Relaxed surfaces of Dy2NF2 (P-3m1)

Miller indices refer to the conventional cell with roughly a = 3.6 Å, c = 6.3 Å. A slab's termination, or an adsorbate's site, needn't be the most stable one. Unless it was free, the lattice is the bulk crystal's, which may come from another functional.

A (0001) slab (4 Dy, 4 F and 2 N atoms), relaxed in r2SCAN+rVV10:
10
Lattice="3.5065 0 0 -1.7533 3.0367 0 0 0 26.7001" pbc="T T F"
F 0 2.024 7.633
Dy 1.753 1.012 8.832
N 0 0 10.14
Dy 0 2.024 11.454
F 1.753 1.012 12.617
F 0 2.024 14.083
Dy 1.753 1.012 15.246
N 0 0 16.56
Dy 0 2.024 17.868
F 1.753 1.012 19.067

A (01-13) slab (12 Dy, 12 F and 6 N atoms), relaxed in r2SCAN+rVV10:
30
Lattice="3.5065 0 0 -1.7533 11.1399 0 0 0 25.7954" pbc="T T F"
F 0 3.063 7.705
Dy 1.753 1.633 8.248
F 1.753 8.359 8.458
N 0 0.097 8.747
Dy 0 9.591 9.004
F 1.753 5.51 9.417
Dy 0 4.048 9.883
N 1.753 2.463 10.392
F 0 7.946 10.748
Dy 0 0.901 10.925
F 0 10.42 11.047
Dy 1.753 6.493 11.544
N 0 4.947 12.067
Dy 1.753 3.423 12.631
F 1.753 10.52 12.768
F 0 1.897 13.027
Dy 0 8.994 13.165
N 1.753 7.47 13.728
Dy 0 5.924 14.251
F 1.753 1.997 14.748
Dy 0 0.376 14.87
F 1.753 4.471 15.047
N 0 9.955 15.403
Dy 1.753 8.37 15.912
F 0 6.907 16.378
Dy 1.753 2.826 16.791
N 0 1.18 17.048
F 0 4.058 17.338
Dy 0 10.785 17.547
F 1.753 9.354 18.09

A (20-21) slab (16 Dy, 16 F and 8 N atoms), relaxed in r2SCAN+rVV10:
40
Lattice="3.5065 0 0 1.7533 13.1768 0 0 0 30.763" pbc="T T F"
F 1.753 4.669 7.627
Dy 3.507 4.945 8.968
F 1.753 10.491 9.291
F 3.507 3.219 10.302
N 1.753 5.773 10.326
Dy 3.507 11.144 10.471
Dy 3.507 6.757 11.595
F 3.507 9.241 11.658
Dy 1.753 3.945 11.796
N 1.753 11.771 11.944
F 1.753 7.692 12.809
N 3.507 4.927 13.07
F 1.753 2.063 13.171
Dy 3.507 12.855 13.155
Dy 1.753 10.007 13.414
F 3.507 0.572 14.285
Dy 1.753 5.881 14.418
Dy 3.507 3.094 14.671
N 3.507 11.085 14.682
F 1.753 8.445 15.142
F 3.507 6.771 15.621
N 1.753 4.132 16.082
Dy 1.753 12.122 16.092
Dy 3.507 9.335 16.345
F 3.507 1.467 16.478
Dy 3.507 5.209 17.349
Dy 1.753 2.361 17.608
F 3.507 13.153 17.592
N 1.753 10.289 17.693
F 3.507 7.524 17.954
N 3.507 3.445 18.819
Dy 3.507 11.271 18.967
F 1.753 5.975 19.105
Dy 1.753 8.46 19.168
Dy 1.753 4.072 20.292
N 3.507 9.443 20.437
F 1.753 11.997 20.461
F 3.507 4.725 21.472
Dy 1.753 10.271 21.795
F 3.507 10.547 23.136

A (20-21) slab (24 Dy, 24 F and 12 N atoms), relaxed in r2SCAN+rVV10:
60
Lattice="3.5065 0 0 1.7533 13.1768 0 0 0 36.673" pbc="T T F"
F 1.753 4.627 7.677
Dy 3.507 4.927 9.009
F 1.753 10.532 9.216
F 3.507 3.211 10.352
N 1.753 5.769 10.362
Dy 3.507 11.103 10.438
Dy 3.507 6.752 11.625
F 3.507 9.197 11.625
Dy 1.753 3.948 11.849
N 1.753 11.747 11.899
F 1.753 7.674 12.855
N 3.507 4.938 13.111
Dy 3.507 12.843 13.074
F 1.753 2.067 13.211
Dy 1.753 9.983 13.373
F 3.507 0.57 14.244
Dy 1.753 5.872 14.473
Dy 3.507 3.093 14.698
N 3.507 11.079 14.653
F 1.753 8.46 15.205
F 3.507 6.783 15.755
Dy 1.753 12.138 15.957
N 1.753 4.089 16.089
Dy 3.507 9.348 16.358
F 3.507 1.49 16.491
F 3.507 13.029 17.209
Dy 3.507 5.129 17.347
N 1.753 10.426 17.649
Dy 1.753 2.351 17.715
F 3.507 7.788 18.078
F 1.753 6.029 18.595
N 3.507 3.391 19.024
Dy 3.507 11.465 18.958
Dy 1.753 8.687 19.326
F 1.753 0.788 19.464
F 1.753 12.326 20.182
Dy 1.753 4.469 20.315
N 3.507 9.728 20.584
Dy 3.507 1.679 20.716
F 1.753 7.034 20.918
F 3.507 5.357 21.468
N 1.753 2.738 22.02
Dy 1.753 10.724 21.975
Dy 3.507 7.944 22.2
F 3.507 0.07 22.429
Dy 3.507 3.833 23.3
F 3.507 11.749 23.462
Dy 1.753 0.974 23.599
N 1.753 8.879 23.562
F 3.507 6.142 23.818
N 3.507 2.07 24.774
Dy 3.507 9.868 24.824
F 1.753 4.619 25.048
Dy 1.753 7.065 25.048
Dy 1.753 2.713 26.235
N 3.507 8.047 26.311
F 1.753 10.605 26.321
F 3.507 3.285 27.457
Dy 1.753 8.89 27.664
F 3.507 9.189 28.997

A (01-12) slab (12 Dy, 12 F and 6 N atoms), relaxed in r2SCAN+rVV10:
30
Lattice="3.5065 0 0 0 8.8311 0 0 0 26.827" pbc="T T F"
F 0 6.061 7.293
F 0 3.066 7.65
Dy 1.753 1.584 7.9
Dy 1.753 7.157 8.088
N 0 8.816 8.134
F 1.753 5.244 9.413
Dy 0 3.689 9.946
N 1.753 2.002 10.132
F 1.753 7.592 10.278
Dy 0 0.396 10.434
Dy 1.753 5.811 12.112
F 0 7.413 12.079
N 0 4.225 12.364
Dy 1.753 2.575 12.456
F 0 1.067 12.628
F 1.753 0.544 14.199
Dy 0 7.867 14.371
N 1.753 6.217 14.463
F 1.753 3.029 14.748
Dy 0 4.631 14.715
Dy 1.753 1.215 16.393
F 0 2.85 16.549
N 0 8.44 16.695
Dy 1.753 6.753 16.881
F 0 5.198 17.414
N 1.753 1.627 18.693
Dy 0 3.285 18.739
Dy 0 0.027 18.927
F 1.753 7.377 19.177
F 1.753 4.381 19.535

A (01-11) slab (12 Dy, 12 F and 6 N atoms), relaxed in r2SCAN+rVV10:
30
Lattice="3.5065 0 0 -1.7533 7.0939 0 0 0 30.6028" pbc="T T F"
F 1.753 4.512 7.068
Dy 0 5.44 8.135
N 1.753 6.998 8.593
F 0 3.129 8.792
Dy 1.753 1.528 8.893
F 0 5.18 10.329
Dy 1.753 6.745 10.922
N 1.753 1.263 11.184
Dy 0 2.914 11.463
F 1.753 4.456 11.981
F 1.753 6.6 13.284
Dy 1.753 1.016 13.539
N 0 2.638 13.926
Dy 1.753 4.243 14.275
F 0 5.657 14.757
F 1.753 0.843 15.846
Dy 0 2.257 16.328
N 1.753 3.861 16.677
Dy 0 5.484 17.064
F 1.753 6.994 17.319
F 0 2.044 18.621
Dy 1.753 3.585 19.14
N 0 5.237 19.419
Dy 1.753 6.849 19.681
F 1.753 1.319 20.274
Dy 0 4.972 21.71
F 1.753 3.371 21.811
N 1.753 6.595 22.01
Dy 1.753 1.059 22.467
F 0 1.988 23.535

A (10-10) slab (12 Dy, 12 F and 6 N atoms), relaxed in r2SCAN+rVV10:
30
Lattice="3.5065 0 0 0 6.4111 0 0 0 34.5727" pbc="T T F"
F 1.753 4.873 7.403
Dy 0 5.424 8.646
N 1.753 0.039 9.86
F 0 3.848 10.201
Dy 0 1.345 10.799
F 1.753 2.595 11.687
Dy 1.753 5.043 11.711
N 0 6.407 12.711
Dy 1.753 1.321 13.74
F 1.753 3.913 13.805
Dy 0 5.096 14.734
F 0 2.457 14.791
N 1.753 0.006 15.77
Dy 0 1.314 16.789
F 0 3.95 16.786
F 1.753 2.461 17.786
Dy 1.753 5.097 17.784
N 0 6.405 18.803
Dy 1.753 1.315 19.838
F 1.753 3.954 19.781
F 0 2.498 20.768
Dy 0 5.09 20.833
N 1.753 0.004 21.861
Dy 0 1.368 22.862
F 0 3.816 22.886
Dy 1.753 5.066 23.774
F 1.753 2.563 24.371
N 0 6.372 24.713
Dy 1.753 0.987 25.927
F 0 1.538 27.17

A (10-11) slab (12 Dy, 12 F and 6 N atoms), relaxed in r2SCAN+rVV10:
30
Lattice="3.5065 0 0 1.7533 7.0939 0 0 0 34.84" pbc="T T F"
F 1.753 3.912 7.894
Dy 3.507 4.056 9.249
F 3.507 2.088 10.237
N 1.753 4.605 10.739
Dy 1.753 2.554 11.846
Dy 3.507 5.32 12.183
F 1.753 0.478 12.814
N 3.507 3.252 13.289
F 1.753 5.942 13.569
Dy 3.507 1.151 14.5
Dy 1.753 3.924 14.793
F 1.753 6.363 15.961
N 1.753 1.868 16.056
F 3.507 4.569 16.203
Dy 3.507 6.935 17.327
Dy 3.507 2.647 17.513
F 3.507 5.013 18.637
N 3.507 0.62 18.784
F 1.753 3.219 18.879
Dy 1.753 5.658 20.047
Dy 1.753 1.337 20.34
F 1.753 3.641 21.271
N 3.507 6.33 21.551
F 3.507 2.01 22.026
Dy 3.507 4.262 22.657
Dy 1.753 7.028 22.994
N 1.753 4.977 24.101
F 1.753 0.4 24.603
Dy 3.507 5.526 25.591
F 1.753 5.67 26.946

A (10-11) slab (16 Dy, 16 F and 8 N atoms), relaxed in r2SCAN+rVV10:
40
Lattice="3.5065 0 0 1.7533 7.0939 0 0 0 40.3288" pbc="T T F"
F 1.753 3.913 7.89
Dy 3.507 4.063 9.244
F 3.507 2.096 10.239
N 1.753 4.602 10.74
Dy 1.753 2.556 11.847
Dy 3.507 5.325 12.179
F 1.753 0.479 12.798
N 3.507 3.26 13.286
F 1.753 5.935 13.563
Dy 3.507 1.151 14.503
Dy 1.753 3.917 14.805
F 1.753 6.341 15.944
N 1.753 1.861 16.049
F 3.507 4.577 16.23
Dy 3.507 6.922 17.292
Dy 3.507 2.629 17.489
F 3.507 5.037 18.679
N 3.507 0.582 18.791
F 1.753 3.26 18.926
Dy 1.753 5.625 20.069
Dy 1.753 1.357 20.26
F 1.753 3.722 21.403
N 3.507 6.4 21.538
F 3.507 1.945 21.65
Dy 3.507 4.353 22.839
Dy 3.507 0.06 23.037
F 3.507 2.405 24.099
N 1.753 5.121 24.28
F 1.753 0.641 24.385
Dy 1.753 3.065 25.524
Dy 3.507 5.831 25.826
F 1.753 1.047 26.766
N 3.507 3.722 27.043
F 1.753 6.503 27.531
Dy 3.507 1.658 28.15
Dy 1.753 4.426 28.481
N 1.753 2.38 29.589
F 3.507 4.886 30.09
Dy 3.507 2.919 31.085
F 1.753 3.069 32.439

A (02-21) slab (16 Dy, 16 F and 8 N atoms), relaxed in r2SCAN+rVV10:
40
Lattice="3.5065 0 0 -1.7533 13.1768 0 0 0 28.4819" pbc="T T F"
F 1.753 4.841 7.195
Dy 0 5.67 8.299
F 0 11.755 8.673
N 1.753 6.951 9.194
Dy 0 8.433 9.882
Dy 1.753 12.408 9.886
F 1.753 10.023 10.068
F 0 4.481 10.16
N 1.753 0.655 10.745
Dy 0 2.183 11.306
Dy 1.753 6.047 11.339
F 1.753 3.604 11.886
N 0 7.552 12.021
F 1.753 11.718 11.974
Dy 1.753 9.121 12.632
Dy 0 13.022 12.931
F 0 10.579 13.341
N 0 1.398 13.503
F 1.753 5.427 13.592
Dy 1.753 2.933 14.221
Dy 0 6.805 14.261
F 0 4.311 14.89
N 1.753 8.34 14.979
F 0 12.336 15.141
Dy 0 9.893 15.551
Dy 0 0.617 15.85
N 1.753 2.185 16.461
F 1.753 11.197 16.508
F 0 6.134 16.596
Dy 0 3.691 17.143
Dy 1.753 7.555 17.176
N 0 9.082 17.737
F 1.753 5.257 18.322
F 1.753 12.891 18.414
Dy 1.753 1.304 18.6
Dy 1.753 10.506 18.596
N 0 2.787 19.287
F 0 11.159 19.809
Dy 1.753 4.067 20.183
F 0 4.897 21.287

A (10-13) slab (12 Dy, 12 F and 6 N atoms), relaxed in r2SCAN+rVV10 with the first 18 atoms held:
30
Lattice="3.5065 0 0 1.7533 11.1399 0 0 0 30.4558" pbc="T T F"
Dy 3.507 1.134 12.515
N 1.753 9.863 12.606
Dy 1.753 7.452 12.698
F 1.753 5.127 12.913
F 1.753 0.975 14.048
Dy 3.507 9.79 14.262
Dy 3.507 4.968 14.446
N 3.507 7.379 14.354
F 3.507 2.644 14.661
F 1.753 9.631 15.795
Dy 1.753 7.307 16.01
N 1.753 4.896 16.102
Dy 1.753 2.485 16.193
F 1.753 0.16 16.408
F 3.507 7.148 17.543
N 3.507 2.412 17.849
Dy 3.507 4.823 17.758
Dy 0 0.001 17.941
F 1.753 1.652 8.051
Dy 3.507 1.218 9.339
F 1.753 10.15 9.356
N 1.753 1.031 10.92
Dy 3.507 9.84 10.993
F 3.507 7.489 11.133
F 1.753 4.786 19.323
N 1.753 0.104 19.536
Dy 1.753 2.435 19.462
F 3.507 2.125 21.099
Dy 1.753 11.057 21.117
F 3.507 10.623 22.405

A (30-31) slab (24 Dy, 24 F and 12 N atoms), relaxed in r2SCAN+rVV10 with the first 34 atoms held:
60
Lattice="3.5065 0 0 1.7533 19.4714 0 0 0 31.1097" pbc="T T F"
Dy 3.507 13.33 12.26
F 1.753 7.988 12.441
F 3.507 15.922 12.669
Dy 1.753 10.579 12.851
N 3.507 5.385 13.055
Dy 1.753 0.192 13.26
F 1.753 14.32 13.441
F 1.753 2.783 13.669
Dy 1.753 16.912 13.85
N 3.507 11.718 14.055
Dy 1.753 6.524 14.26
F 3.507 1.181 14.441
F 1.753 9.116 14.669
Dy 3.507 3.773 14.85
N 3.507 18.051 15.055
Dy 1.753 12.857 15.26
F 3.507 7.514 15.441
F 1.753 15.448 15.669
Dy 3.507 10.106 15.85
N 1.753 4.912 16.055
Dy 1.753 19.189 16.26
F 3.507 13.847 16.441
F 3.507 2.31 16.669
Dy 3.507 16.438 16.85
N 1.753 11.244 17.055
Dy 3.507 6.051 17.259
F 1.753 0.708 17.441
F 3.507 8.642 17.669
Dy 1.753 3.299 17.85
N 1.753 17.577 18.055
Dy 3.507 12.383 18.259
F 1.753 7.04 18.44
F 3.507 14.975 18.668
Dy 1.753 9.632 18.85
F 1.753 4.589 7.629
F 1.753 11.449 8.485
Dy 3.507 5.058 8.881
Dy 3.507 11.203 9.785
N 1.753 5.908 10.245
F 1.753 16.302 10.243
F 3.507 3.478 10.406
Dy 3.507 17.533 10.913
Dy 3.507 7.161 11.24
N 1.753 12.163 11.217
F 3.507 9.646 11.522
Dy 1.753 4.288 11.839
N 1.753 18.463 12.186
N 3.507 4.499 18.924
Dy 3.507 18.675 19.271
F 1.753 13.316 19.588
N 3.507 10.8 19.892
Dy 1.753 15.802 19.869
Dy 1.753 5.43 20.197
F 3.507 0.013 20.704
F 3.507 6.661 20.867
N 3.507 17.055 20.864
Dy 1.753 11.759 21.325
Dy 1.753 17.904 22.229
F 3.507 11.513 22.625
F 3.507 18.373 23.481
